Relaxed structures from a DFT study of the etch step (*O)3SiCl + HCl(g) + H2O(g) → (*O)2SiCl2 + *OH + H2O(g) (HCl breaking the Si-O back bond, with H2O as the proton's relay) on amorphous SiO2 with 4.1 OH per nm²

They can include metastable forms, forms that only their symmetry keeps from distorting, and reference structures, such as a clean host or a free molecule. Many lattices were held, and may come from another functional. Learned potentials proposed many of the starting structures, and made any amorphous part.

A slab (2 Cl, 14 H, 60 O and 29 Si atoms), relaxed in r2SCAN+rVV10 with the first 34 atoms held:
105
Lattice="12.0481 0 0 -0.1842 12.0409 0 0 0 25" pbc="T T F"
H 6.495 8.504 6
H 1.397 2.37 6.221
H 5.891 4.253 6.189
H 11.44 11.547 6.235
O 0.269 11.591 6.618
O 0.771 2.226 6.933
O 8.161 3.645 7.092
H 10.633 4.226 7.212
Si 6.606 3.958 7.436
Si 6.571 8.685 7.449
Si 0.771 0.764 7.654
O 7.192 10.182 7.744
H 2.94 4.14 7.884
Si 9.444 3.98 8.027
O 5.941 2.668 8.148
O 7.549 7.546 8.092
O 5.076 8.57 8.086
O 2.237 0.405 8.21
O 6.488 5.182 8.481
O 9.145 0.083 8.704
O 11.695 0.874 8.784
O 9.067 5.368 8.81
O 3.884 10.753 8.875
O 9.703 2.679 8.951
Si 7.654 6.183 8.968
Si 7.948 10.878 9.001
Si 3.326 0.06 9.347
Si 10.2 1.178 9.301
Si 4.285 9.267 9.312
O 8.806 9.659 9.647
O 2.968 8.441 9.835
O 6.863 11.426 10.101
O 5.329 9.28 10.562
O 2.308 11.819 10.685
Si 3.008 4.281 9.329
O 2.987 5.88 9.466
O 4.474 1.166 9.662
Si 5.371 2.519 9.682
O 4.391 3.758 9.98
O 1.811 3.552 10.146
O 7.305 6.424 10.533
Si 2.827 7.019 10.567
O 6.521 2.62 10.847
O 10.321 1.077 10.904
Si 9.217 9.475 11.209
O 1.398 6.791 11.29
O 11.73 3.246 11.548
O 10.712 9.965 11.483
O 4.138 7.016 11.561
Si 1.302 3.287 11.668
O 9 7.962 11.706
Si 7.103 11.47 11.704
O 9.036 3.164 11.774
Si 10.447 2.344 11.918
Si 7.647 7.109 11.95
Si 4.945 8.415 11.908
O 7.902 0.852 12.105
Si 7.603 2.436 12.053
O 8.213 10.377 12.097
Si 2.014 0.265 12.15
O 1.949 1.897 12.231
H 4.838 5.437 12.393
O 0.338 11.76 12.367
O 6.393 8.012 12.478
O 1.707 4.56 12.616
O 5.847 11.222 12.69
Si 1.171 6.1 12.755
O 3.92 9.232 12.836
Si 11.46 10.525 12.804
O 5.257 4.715 12.892
H 6.174 5 13.03
O 7.879 6.059 13.157
O 11.708 6.114 13.338
O 0.267 9.269 13.341
O 2.761 11.599 13.279
O 10.704 1.795 13.405
O 7.249 2.782 13.619
O 1.978 7.135 13.724
O 10.396 11.161 13.875
Si 3.344 10.244 13.97
Si 5.942 11.224 14.339
H 4.821 4.78 14.449
Si 1.171 8.402 14.386
Si 10.368 0.63 14.472
H 8.052 10.485 14.57
Si 8.205 6.542 14.715
O 9.692 7.19 14.672
O 6.23 0.704 14.835
O 8.803 0.85 14.841
Si 11.166 6.551 14.839
Si 7.45 1.748 14.877
O 2.273 9.462 14.903
O 7.155 10.269 14.855
O 4.577 10.628 14.926
H 7.091 8.498 15.115
O 7.106 7.542 15.296
O 0.129 7.71 15.414
O 8.303 5.215 15.633
O 11.342 0.722 15.751
Cl 4.689 4.877 15.777
O 11.14 5.267 15.815
H 7.481 4.856 15.996
H 10.247 4.986 16.068
H 11.485 1.569 16.181
Cl 7.379 2.618 16.697

A slab (2 Cl, 14 H, 60 O and 29 Si atoms), relaxed in r2SCAN+rVV10 with the first 34 atoms held:
105
Lattice="12.0481 0 0 -0.1842 12.0409 0 0 0 25" pbc="T T F"
H 6.495 8.504 6
H 1.397 2.37 6.221
H 5.891 4.253 6.189
H 11.44 11.547 6.235
O 0.269 11.591 6.618
O 0.771 2.226 6.933
O 8.161 3.645 7.092
H 10.633 4.226 7.212
Si 6.606 3.958 7.436
Si 6.571 8.685 7.449
Si 0.771 0.764 7.654
O 7.192 10.182 7.744
H 2.94 4.14 7.884
Si 9.444 3.98 8.027
O 5.941 2.668 8.148
O 7.549 7.546 8.092
O 5.076 8.57 8.086
O 2.237 0.405 8.21
O 6.488 5.182 8.481
O 9.145 0.083 8.704
O 11.695 0.874 8.784
O 9.067 5.368 8.81
O 3.884 10.753 8.875
O 9.703 2.679 8.951
Si 7.654 6.183 8.968
Si 7.948 10.878 9.001
Si 3.326 0.06 9.347
Si 10.2 1.178 9.301
Si 4.285 9.267 9.312
O 8.806 9.659 9.647
O 2.968 8.441 9.835
O 6.863 11.426 10.101
O 5.329 9.28 10.562
O 2.308 11.819 10.685
Si 3.02 4.297 9.326
O 3.019 5.895 9.449
O 4.472 1.171 9.664
Si 5.365 2.521 9.663
O 4.401 3.767 9.986
O 1.828 3.586 10.157
O 7.307 6.414 10.533
Si 2.837 7.018 10.564
O 6.556 2.658 10.778
O 10.358 1.112 10.904
Si 9.195 9.474 11.217
O 1.393 6.779 11.255
O 11.748 3.297 11.531
O 10.669 10.018 11.506
O 4.137 7.005 11.57
Si 1.317 3.317 11.677
O 9.004 7.954 11.702
Si 7.098 11.481 11.708
O 9.067 3.172 11.844
Si 10.499 2.364 11.937
Si 4.961 8.396 11.908
O 7.968 0.858 11.976
Si 7.641 2.412 11.955
Si 7.664 7.076 11.961
Si 2.015 0.28 12.15
O 8.154 10.339 12.105
O 1.959 1.916 12.221
H 4.924 5.02 12.341
O 0.339 11.784 12.381
O 6.401 7.973 12.489
O 1.714 4.591 12.636
Si 1.153 6.131 12.737
O 3.964 9.248 12.835
Si 11.392 10.609 12.832
O 5.877 11.361 12.761
O 4.975 4.309 12.996
O 7.941 6.009 13.132
O 11.698 6.143 13.332
O 2.785 11.62 13.263
O 10.831 1.831 13.412
H 6.215 3.436 13.409
O 0.167 9.345 13.41
O 6.991 2.77 13.456
O 1.946 7.204 13.679
H 4.541 4.639 13.792
O 10.297 11.288 13.842
Si 3.37 10.265 13.958
Si 10.199 0.756 14.45
Si 1.136 8.46 14.374
Si 5.974 11.258 14.414
O 8.63 1.167 14.509
H 8.034 10.36 14.455
Si 8.257 6.378 14.708
O 9.697 7.128 14.73
Si 11.199 6.547 14.862
O 2.269 9.496 14.868
O 7.164 10.24 14.859
O 4.588 10.633 14.935
O 6.224 0.68 15.066
Si 7.29 1.889 15.177
H 7.048 8.235 15.207
O 7.096 7.278 15.359
O 0.143 7.726 15.422
O 8.444 4.996 15.539
Cl 5.853 3.393 15.845
O 11.281 5.271 15.838
O 10.922 0.804 15.883
H 7.666 4.648 16.004
H 10.432 4.848 16.034
H 10.438 1.256 16.586
Cl 8.203 2.018 17.094

A slab (2 Cl, 14 H, 60 O and 29 Si atoms), relaxed in r2SCAN+rVV10 with the first 34 atoms held:
105
Lattice="12.0481 0 0 -0.1842 12.0409 0 0 0 25" pbc="T T F"
H 6.495 8.504 6
H 1.397 2.37 6.221
H 5.891 4.253 6.189
H 11.44 11.547 6.235
O 0.269 11.591 6.618
O 0.771 2.226 6.933
O 8.161 3.645 7.092
H 10.633 4.226 7.212
Si 6.606 3.958 7.436
Si 6.571 8.685 7.449
Si 0.771 0.764 7.654
O 7.192 10.182 7.744
H 2.94 4.14 7.884
Si 9.444 3.98 8.027
O 5.941 2.668 8.148
O 7.549 7.546 8.092
O 5.076 8.57 8.086
O 2.237 0.405 8.21
O 6.488 5.182 8.481
O 9.145 0.083 8.704
O 11.695 0.874 8.784
O 9.067 5.368 8.81
O 3.884 10.753 8.875
O 9.703 2.679 8.951
Si 7.654 6.183 8.968
Si 7.948 10.878 9.001
Si 3.326 0.06 9.347
Si 10.2 1.178 9.301
Si 4.285 9.267 9.312
O 8.806 9.659 9.647
O 2.968 8.441 9.835
O 6.863 11.426 10.101
O 5.329 9.28 10.562
O 2.308 11.819 10.685
Si 2.928 4.264 9.351
O 2.94 5.864 9.499
Si 5.341 2.529 9.648
O 4.48 1.154 9.659
O 4.305 3.713 10
O 1.703 3.567 10.184
O 7.331 6.487 10.51
Si 2.835 7.023 10.588
O 6.574 2.706 10.677
O 10.252 1.021 10.904
Si 9.286 9.547 11.193
O 1.43 6.811 11.359
O 10.838 9.898 11.389
O 4.153 7.022 11.57
Si 1.271 3.242 11.732
Si 7.16 11.553 11.713
O 11.714 3.032 11.797
O 8.99 8.076 11.766
O 9.036 3.124 11.891
Si 7.7 7.119 11.935
Si 4.987 8.403 11.909
Si 10.357 2.178 12.043
Si 7.493 2.578 12.015
O 8.421 10.604 12.06
Si 2.068 0.276 12.159
O 7.696 0.989 12.188
O 2.053 1.903 12.248
O 0.375 11.787 12.334
O 6.413 7.949 12.503
O 1.657 4.538 12.654
Si 11.647 10.421 12.686
Si 1.185 6.09 12.802
O 6.01 11.084 12.763
O 4.012 9.221 12.894
H 4.719 5.646 12.955
O 8.071 5.981 12.992
O 0.608 9.227 13.083
O 6.827 3.205 13.328
H 6.117 3.906 13.349
O 2.824 11.603 13.278
O 11.709 6.185 13.353
O 10.382 1.467 13.491
O 5.067 5.104 13.679
O 2.034 7.051 13.825
O 10.654 10.862 13.901
Si 3.447 10.281 13.988
H 5.476 5.726 14.302
Si 1.289 8.425 14.328
Si 6.181 10.905 14.385
H 7.987 9.603 14.472
Si 10.756 0.321 14.563
Si 8.36 6.076 14.592
H 8.167 3.887 14.715
O 9.668 7.017 14.835
O 7.067 9.584 14.767
Si 11.24 6.623 14.879
O 2.369 9.48 14.918
O 4.68 10.709 14.942
O 7.052 0.161 15.063
O 8.7 4.591 15.125
O 0.125 0.756 15.216
O 7.058 6.704 15.332
H 6.923 7.665 15.266
O 0.092 7.928 15.306
O 9.609 0.237 15.7
O 11.523 5.441 15.939
H 0.406 0.346 16.037
H 10.853 4.746 15.975
Si 8.114 0.404 16.26
Cl 7.829 2.253 17.002
Cl 7.659 11.095 17.745

A slab (2 Cl, 14 H, 60 O and 29 Si atoms), relaxed in r2SCAN+rVV10 with the first 34 atoms held:
105
Lattice="12.0481 0 0 -0.1842 12.0409 0 0 0 25" pbc="T T F"
H 6.495 8.504 6
H 1.397 2.37 6.221
H 5.891 4.253 6.189
H 11.44 11.547 6.235
O 0.269 11.591 6.618
O 0.771 2.226 6.933
O 8.161 3.645 7.092
H 10.633 4.226 7.212
Si 6.606 3.958 7.436
Si 6.571 8.685 7.449
Si 0.771 0.764 7.654
O 7.192 10.182 7.744
H 2.94 4.14 7.884
Si 9.444 3.98 8.027
O 5.941 2.668 8.148
O 7.549 7.546 8.092
O 5.076 8.57 8.086
O 2.237 0.405 8.21
O 6.488 5.182 8.481
O 9.145 0.083 8.704
O 11.695 0.874 8.784
O 9.067 5.368 8.81
O 3.884 10.753 8.875
O 9.703 2.679 8.951
Si 7.654 6.183 8.968
Si 7.948 10.878 9.001
Si 3.326 0.06 9.347
Si 10.2 1.178 9.301
Si 4.285 9.267 9.312
O 8.806 9.659 9.647
O 2.968 8.441 9.835
O 6.863 11.426 10.101
O 5.329 9.28 10.562
O 2.308 11.819 10.685
Si 3.006 4.292 9.331
O 3.012 5.888 9.474
O 4.475 1.16 9.656
Si 5.359 2.515 9.666
O 4.375 3.743 9.991
O 1.792 3.585 10.142
O 7.298 6.47 10.51
Si 2.845 7.024 10.577
O 6.521 2.622 10.806
O 10.321 1.087 10.905
Si 9.19 9.48 11.218
O 1.393 6.812 11.266
O 11.714 3.263 11.545
O 10.669 10.018 11.49
O 4.122 7.033 11.6
Si 1.284 3.307 11.662
O 9.002 7.97 11.741
Si 7.082 11.488 11.708
O 9.022 3.166 11.773
Si 10.436 2.354 11.923
Si 4.975 8.404 11.92
Si 7.585 2.444 12.018
Si 7.67 7.067 11.955
Si 2.001 0.286 12.139
O 7.912 0.863 12.099
O 8.159 10.358 12.106
O 1.954 1.922 12.211
O 0.311 11.818 12.353
O 6.403 7.935 12.527
O 1.671 4.589 12.614
Si 1.138 6.128 12.72
O 5.824 11.279 12.698
Si 11.406 10.61 12.801
O 3.981 9.233 12.882
O 8.005 5.893 12.991
O 11.67 6.17 13.3
O 0.224 9.355 13.34
O 2.739 11.599 13.259
O 10.718 1.818 13.41
O 7.071 2.819 13.519
O 1.92 7.176 13.713
O 10.329 11.245 13.857
Si 3.356 10.27 13.972
H 4.058 6.696 14.19
H 7.906 10.217 14.271
Si 1.123 8.472 14.36
Si 5.936 11.278 14.357
Si 10.285 0.7 14.493
Si 8.505 5.659 14.51
O 9.175 4.188 14.684
Si 7.351 1.881 14.837
O 6.197 0.764 14.856
O 8.756 1.078 14.881
Si 11.249 6.498 14.867
O 9.654 6.758 14.893
O 2.264 9.481 14.884
O 7.158 10.36 14.861
O 4.551 10.71 14.944
H 5.332 6.276 15.027
O 4.382 6.502 15.08
H 10.026 4.184 15.155
O 7.165 5.849 15.421
O 0.056 7.793 15.382
H 3.489 5.481 15.59
O 11.234 0.73 15.797
O 11.532 5.196 15.798
Cl 2.6 4.503 16.05
H 0.42 4.972 15.966
H 7.092 5.231 16.16
H 11.124 1.421 16.454
Cl 7.077 2.893 16.584

A slab (2 Cl, 14 H, 60 O and 29 Si atoms), relaxed in r2SCAN+rVV10 with the first 34 atoms held:
105
Lattice="12.0481 0 0 -0.1842 12.0409 0 0 0 25" pbc="T T F"
H 6.495 8.504 6
H 1.397 2.37 6.221
H 5.891 4.253 6.189
H 11.44 11.547 6.235
O 0.269 11.591 6.618
O 0.771 2.226 6.933
O 8.161 3.645 7.092
H 10.633 4.226 7.212
Si 6.606 3.958 7.436
Si 6.571 8.685 7.449
Si 0.771 0.764 7.654
O 7.192 10.182 7.744
H 2.94 4.14 7.884
Si 9.444 3.98 8.027
O 5.941 2.668 8.148
O 7.549 7.546 8.092
O 5.076 8.57 8.086
O 2.237 0.405 8.21
O 6.488 5.182 8.481
O 9.145 0.083 8.704
O 11.695 0.874 8.784
O 9.067 5.368 8.81
O 3.884 10.753 8.875
O 9.703 2.679 8.951
Si 7.654 6.183 8.968
Si 7.948 10.878 9.001
Si 3.326 0.06 9.347
Si 10.2 1.178 9.301
Si 4.285 9.267 9.312
O 8.806 9.659 9.647
O 2.968 8.441 9.835
O 6.863 11.426 10.101
O 5.329 9.28 10.562
O 2.308 11.819 10.685
Si 3.005 4.292 9.328
O 3.023 5.888 9.465
O 4.473 1.162 9.655
Si 5.356 2.516 9.66
O 4.372 3.743 9.998
O 1.79 3.588 10.138
O 7.296 6.469 10.51
Si 2.846 7.022 10.569
O 6.525 2.632 10.79
O 10.323 1.094 10.906
O 1.393 6.803 11.25
Si 9.189 9.483 11.22
O 11.718 3.271 11.546
O 10.665 10.03 11.501
O 4.132 7.018 11.593
Si 1.286 3.312 11.66
O 9.005 7.971 11.736
Si 7.08 11.488 11.708
O 9.022 3.167 11.776
Si 10.439 2.361 11.927
Si 4.977 8.403 11.924
Si 7.585 2.447 12.001
Si 7.678 7.063 11.957
Si 2 0.286 12.14
O 7.904 0.869 12.097
O 8.156 10.36 12.106
O 1.959 1.926 12.208
O 0.31 11.823 12.363
O 6.405 7.931 12.521
O 1.692 4.594 12.607
Si 1.146 6.137 12.715
O 5.82 11.28 12.693
Si 11.394 10.625 12.818
O 3.974 9.238 12.866
O 8.02 5.881 12.978
H 4.647 5.564 13.098
O 11.681 6.157 13.296
O 2.744 11.605 13.258
O 10.723 1.832 13.413
O 0.201 9.37 13.371
O 7.007 2.846 13.478
H 5.41 4.306 13.604
O 1.923 7.192 13.692
O 4.898 5.076 13.899
O 10.31 11.275 13.861
Si 3.358 10.27 13.965
H 7.934 10.28 14.309
Si 1.125 8.472 14.36
Si 5.933 11.299 14.353
Si 10.25 0.731 14.497
Si 8.486 5.726 14.536
O 9.128 4.231 14.668
O 6.161 0.795 14.823
O 8.716 1.135 14.848
Si 7.304 1.928 14.83
H 3.569 4.661 14.942
Si 11.262 6.486 14.865
O 9.682 6.781 14.901
O 2.267 9.485 14.879
O 7.167 10.413 14.876
O 4.556 10.707 14.937
H 6.354 5.856 15.139
H 9.927 4.186 15.216
O 0.083 7.769 15.389
O 7.234 6.063 15.485
O 11.161 0.766 15.826
O 11.542 5.173 15.787
Cl 2.723 4.303 15.893
H 0.415 4.882 15.874
H 10.954 1.39 16.525
Cl 6.989 2.993 16.507

A slab (2 Cl, 14 H, 60 O and 29 Si atoms), relaxed in r2SCAN+rVV10 with the first 34 atoms held:
105
Lattice="12.0481 0 0 -0.1842 12.0409 0 0 0 25" pbc="T T F"
H 6.495 8.504 6
H 1.397 2.37 6.221
H 5.891 4.253 6.189
H 11.44 11.547 6.235
O 0.269 11.591 6.618
O 0.771 2.226 6.933
O 8.161 3.645 7.092
H 10.633 4.226 7.212
Si 6.606 3.958 7.436
Si 6.571 8.685 7.449
Si 0.771 0.764 7.654
O 7.192 10.182 7.744
H 2.94 4.14 7.884
Si 9.444 3.98 8.027
O 5.941 2.668 8.148
O 7.549 7.546 8.092
O 5.076 8.57 8.086
O 2.237 0.405 8.21
O 6.488 5.182 8.481
O 9.145 0.083 8.704
O 11.695 0.874 8.784
O 9.067 5.368 8.81
O 3.884 10.753 8.875
O 9.703 2.679 8.951
Si 7.654 6.183 8.968
Si 7.948 10.878 9.001
Si 3.326 0.06 9.347
Si 10.2 1.178 9.301
Si 4.285 9.267 9.312
O 8.806 9.659 9.647
O 2.968 8.441 9.835
O 6.863 11.426 10.101
O 5.329 9.28 10.562
O 2.308 11.819 10.685
Si 3.007 4.296 9.327
O 3.01 5.892 9.45
O 4.473 1.162 9.658
Si 5.356 2.518 9.663
O 4.377 3.748 9.992
O 1.797 3.588 10.142
O 7.301 6.463 10.513
Si 2.856 7.018 10.567
O 6.521 2.625 10.802
O 10.328 1.1 10.906
Si 9.19 9.48 11.219
O 1.412 6.789 11.268
O 11.722 3.282 11.541
O 10.665 10.028 11.506
O 4.144 7.021 11.565
Si 1.294 3.314 11.663
O 9.004 7.969 11.738
Si 7.084 11.487 11.706
O 9.021 3.17 11.788
Si 10.446 2.372 11.919
Si 4.972 8.387 11.917
Si 7.585 2.439 12.01
Si 7.668 7.069 11.955
Si 2.006 0.285 12.141
O 7.919 0.862 12.089
O 8.159 10.358 12.109
O 1.955 1.921 12.21
O 0.321 11.81 12.373
O 6.41 7.945 12.525
O 1.707 4.577 12.626
Si 1.188 6.125 12.738
O 5.83 11.288 12.701
Si 11.402 10.613 12.822
O 3.979 9.238 12.864
O 8.015 5.9 12.998
O 11.722 6.14 13.332
O 2.76 11.612 13.258
O 10.742 1.84 13.404
O 0.199 9.353 13.376
O 7.028 2.802 13.506
O 1.947 7.202 13.705
O 10.327 11.266 13.878
H 5.199 4.145 13.979
Si 3.364 10.269 13.958
H 7.924 10.25 14.264
O 4.862 4.971 14.353
Si 1.141 8.47 14.364
Si 5.942 11.268 14.356
Si 10.291 0.742 14.487
Si 8.532 5.748 14.525
O 9.122 4.25 14.689
O 8.743 1.071 14.846
Si 7.34 1.88 14.844
O 6.197 0.748 14.872
H 5.616 5.341 14.856
Si 11.292 6.492 14.885
O 9.706 6.824 14.879
O 2.264 9.505 14.881
O 7.163 10.332 14.851
O 4.562 10.686 14.941
H 3.685 4.759 15.231
H 9.889 4.18 15.282
O 0.105 7.779 15.41
O 7.25 6.028 15.503
O 11.237 0.962 15.777
O 11.494 5.199 15.843
H 7.161 6.917 15.862
H 0.355 4.878 15.969
Cl 2.642 4.579 16.125
Cl 7.062 2.947 16.531
H 11.058 0.484 16.588

A slab (2 Cl, 14 H, 60 O and 29 Si atoms), relaxed in r2SCAN+rVV10 with the first 34 atoms held:
105
Lattice="12.0481 0 0 -0.1842 12.0409 0 0 0 25" pbc="T T F"
H 6.495 8.504 6
H 1.397 2.37 6.221
H 5.891 4.253 6.189
H 11.44 11.547 6.235
O 0.269 11.591 6.618
O 0.771 2.226 6.933
O 8.161 3.645 7.092
H 10.633 4.226 7.212
Si 6.606 3.958 7.436
Si 6.571 8.685 7.449
Si 0.771 0.764 7.654
O 7.192 10.182 7.744
H 2.94 4.14 7.884
Si 9.444 3.98 8.027
O 5.941 2.668 8.148
O 7.549 7.546 8.092
O 5.076 8.57 8.086
O 2.237 0.405 8.21
O 6.488 5.182 8.481
O 9.145 0.083 8.704
O 11.695 0.874 8.784
O 9.067 5.368 8.81
O 3.884 10.753 8.875
O 9.703 2.679 8.951
Si 7.654 6.183 8.968
Si 7.948 10.878 9.001
Si 3.326 0.06 9.347
Si 10.2 1.178 9.301
Si 4.285 9.267 9.312
O 8.806 9.659 9.647
O 2.968 8.441 9.835
O 6.863 11.426 10.101
O 5.329 9.28 10.562
O 2.308 11.819 10.685
Si 3.007 4.284 9.328
O 2.99 5.882 9.461
O 4.474 1.165 9.66
Si 5.366 2.518 9.677
O 4.388 3.757 9.981
O 1.806 3.556 10.138
O 7.305 6.425 10.532
Si 2.826 7.018 10.564
O 6.52 2.614 10.838
O 10.318 1.082 10.905
Si 9.214 9.474 11.211
O 1.393 6.793 11.278
O 11.728 3.255 11.542
O 10.701 9.983 11.497
O 4.136 7.015 11.56
Si 1.301 3.297 11.663
O 8.995 7.962 11.71
Si 7.101 11.469 11.702
O 9.027 3.167 11.768
Si 10.444 2.356 11.914
Si 4.945 8.411 11.908
Si 7.597 2.435 12.042
Si 7.648 7.096 11.955
Si 2.012 0.273 12.149
O 7.895 0.85 12.124
O 8.206 10.373 12.099
O 1.948 1.905 12.221
O 0.333 11.778 12.382
H 4.796 5.46 12.468
O 6.388 7.994 12.49
O 1.709 4.573 12.602
O 5.844 11.2 12.68
Si 1.176 6.112 12.752
O 3.921 9.234 12.832
Si 11.432 10.561 12.822
O 5.106 4.698 12.984
O 7.902 6.04 13.149
H 6.013 4.913 13.244
O 2.769 11.61 13.273
O 10.691 1.825 13.407
O 11.72 6.119 13.351
O 0.227 9.306 13.378
O 7.208 2.793 13.597
O 1.972 7.177 13.697
O 10.347 11.213 13.869
Si 3.348 10.252 13.963
Si 5.958 11.18 14.326
H 4.217 4.623 14.413
Si 1.166 8.429 14.384
H 8.038 10.338 14.442
Si 10.354 0.68 14.492
Si 8.264 6.462 14.708
O 9.719 7.177 14.686
O 6.258 0.66 14.815
O 7.162 10.209 14.83
O 8.817 0.983 14.935
Si 7.405 1.774 14.866
Si 11.205 6.555 14.861
O 2.271 9.484 14.898
O 4.585 10.615 14.924
H 7.052 8.328 15.186
O 7.123 7.375 15.361
O 0.152 7.724 15.428
Cl 3.581 4.589 15.576
O 8.468 5.102 15.56
O 11.367 0.738 15.741
O 11.215 5.289 15.856
H 7.726 4.645 15.976
H 10.326 4.943 16.035
H 11.556 1.578 16.167
Cl 7.067 2.721 16.632

A slab (2 Cl, 12 H, 59 O and 29 Si atoms), relaxed in r2SCAN+rVV10 with the first 34 atoms held:
102
Lattice="12.0481 0 0 -0.1842 12.0409 0 0 0 25" pbc="T T F"
H 6.495 8.504 6
H 1.397 2.37 6.221
H 5.891 4.253 6.189
H 11.44 11.547 6.235
O 0.269 11.591 6.618
O 0.771 2.226 6.933
O 8.161 3.645 7.092
H 10.633 4.226 7.212
Si 6.606 3.958 7.436
Si 6.571 8.685 7.449
Si 0.771 0.764 7.654
O 7.192 10.182 7.744
H 2.94 4.14 7.884
Si 9.444 3.98 8.027
O 5.941 2.668 8.148
O 7.549 7.546 8.092
O 5.076 8.57 8.086
O 2.237 0.405 8.21
O 6.488 5.182 8.481
O 9.145 0.083 8.704
O 11.695 0.874 8.784
O 9.067 5.368 8.81
O 3.884 10.753 8.875
O 9.703 2.679 8.951
Si 7.654 6.183 8.968
Si 7.948 10.878 9.001
Si 3.326 0.06 9.347
Si 10.2 1.178 9.301
Si 4.285 9.267 9.312
O 8.806 9.659 9.647
O 2.968 8.441 9.835
O 6.863 11.426 10.101
O 5.329 9.28 10.562
O 2.308 11.819 10.685
Si 2.939 4.269 9.349
O 2.955 5.868 9.493
Si 5.342 2.522 9.646
O 4.479 1.15 9.659
O 4.307 3.705 9.998
O 1.704 3.583 10.181
O 7.345 6.477 10.52
Si 2.856 7.023 10.586
O 6.582 2.672 10.663
O 10.253 1.034 10.906
Si 9.29 9.536 11.192
O 1.441 6.806 11.35
O 10.848 9.866 11.392
O 4.151 7.037 11.575
Si 1.267 3.252 11.721
Si 7.178 11.542 11.714
O 11.705 3.067 11.783
O 8.993 8.066 11.762
O 9.027 3.132 11.903
Si 7.693 7.124 11.947
Si 4.986 8.402 11.914
Si 10.358 2.199 12.034
Si 7.486 2.573 12.006
O 8.461 10.627 12.04
Si 2.045 0.279 12.146
O 7.686 0.983 12.201
O 2.025 1.904 12.242
O 0.356 11.781 12.302
O 6.419 7.973 12.508
O 1.671 4.531 12.666
Si 11.647 10.41 12.68
Si 1.214 6.089 12.786
O 6.05 11.044 12.781
O 4.026 9.242 12.909
O 8.052 6.015 13.045
O 0.613 9.222 13.093
O 6.702 3.258 13.225
O 2.781 11.608 13.277
O 11.738 6.161 13.356
O 10.411 1.493 13.485
O 2.047 7.044 13.83
O 10.687 10.873 13.915
H 7.241 3.585 13.963
Si 3.438 10.303 13.983
Si 1.306 8.421 14.328
Si 6.169 10.908 14.401
Si 10.801 0.342 14.539
Si 8.32 6.113 14.642
O 7.012 9.565 14.792
Si 11.272 6.591 14.873
O 9.706 6.935 14.899
O 2.376 9.482 14.925
O 4.643 10.813 14.931
H 6.798 7.672 15.05
O 7.079 0.141 15.1
O 8.442 4.566 15.132
O 0.174 0.787 15.185
O 0.119 7.899 15.315
O 7.099 6.824 15.414
O 9.667 0.31 15.698
H 9.17 4.315 15.708
H 7.451 9.594 15.654
H 0.559 0.235 15.87
O 11.443 5.35 15.913
H 0.259 4.953 16.046
Si 8.175 0.373 16.257
Cl 7.822 2.135 17.167
Cl 7.809 10.925 17.651

A slab (2 Cl, 12 H, 59 O and 29 Si atoms), relaxed in r2SCAN+rVV10 with the first 34 atoms held:
102
Lattice="12.0481 0 0 -0.1842 12.0409 0 0 0 25" pbc="T T F"
H 6.495 8.504 6
H 1.397 2.37 6.221
H 5.891 4.253 6.189
H 11.44 11.547 6.235
O 0.269 11.591 6.618
O 0.771 2.226 6.933
O 8.161 3.645 7.092
H 10.633 4.226 7.212
Si 6.606 3.958 7.436
Si 6.571 8.685 7.449
Si 0.771 0.764 7.654
O 7.192 10.182 7.744
H 2.94 4.14 7.884
Si 9.444 3.98 8.027
O 5.941 2.668 8.148
O 7.549 7.546 8.092
O 5.076 8.57 8.086
O 2.237 0.405 8.21
O 6.488 5.182 8.481
O 9.145 0.083 8.704
O 11.695 0.874 8.784
O 9.067 5.368 8.81
O 3.884 10.753 8.875
O 9.703 2.679 8.951
Si 7.654 6.183 8.968
Si 7.948 10.878 9.001
Si 3.326 0.06 9.347
Si 10.2 1.178 9.301
Si 4.285 9.267 9.312
O 8.806 9.659 9.647
O 2.968 8.441 9.835
O 6.863 11.426 10.101
O 5.329 9.28 10.562
O 2.308 11.819 10.685
Si 2.931 4.269 9.352
O 2.952 5.867 9.49
Si 5.338 2.525 9.641
O 4.483 1.151 9.661
O 4.305 3.708 10.005
O 1.706 3.572 10.187
O 7.339 6.474 10.517
Si 2.853 7.021 10.588
O 6.584 2.701 10.662
O 10.252 1.026 10.905
Si 9.284 9.532 11.194
O 1.445 6.798 11.353
O 10.836 9.889 11.391
O 4.163 7.025 11.561
Si 1.278 3.244 11.735
Si 7.159 11.542 11.713
O 11.72 3.035 11.803
O 8.994 8.059 11.765
O 9.042 3.124 11.903
Si 7.688 7.121 11.945
Si 4.984 8.398 11.91
Si 10.368 2.176 12.05
Si 7.51 2.562 11.985
O 8.416 10.589 12.061
Si 2.067 0.274 12.16
O 7.706 0.983 12.187
O 2.057 1.901 12.248
O 0.374 11.784 12.333
O 6.423 7.985 12.498
O 1.678 4.531 12.663
Si 11.651 10.413 12.685
Si 1.208 6.088 12.799
O 6.006 11.101 12.766
O 4.013 9.231 12.891
O 8 5.992 13.035
O 0.619 9.225 13.078
H 6.119 3.883 13.168
O 6.789 3.205 13.288
O 11.732 6.177 13.348
O 2.825 11.608 13.279
O 10.387 1.461 13.494
O 2.053 7.053 13.821
O 10.656 10.855 13.898
Si 3.451 10.284 13.987
Si 1.305 8.424 14.324
Si 6.18 10.923 14.389
H 7.985 9.611 14.454
Si 10.758 0.31 14.564
Si 8.359 6.129 14.626
O 9.689 7.06 14.773
O 7.073 9.613 14.775
H 8.197 3.925 14.867
Si 11.247 6.633 14.863
O 2.376 9.484 14.919
O 4.68 10.721 14.944
O 7.043 0.188 15.063
O 0.123 0.743 15.225
O 8.754 4.655 15.17
H 6.914 7.695 15.315
O 0.111 7.925 15.301
O 7.128 6.759 15.449
O 9.604 0.225 15.693
O 11.486 5.454 15.936
H 10.779 4.797 15.98
H 0.38 0.362 16.068
Si 8.114 0.414 16.257
Cl 7.859 2.279 16.982
Cl 7.643 11.128 17.756
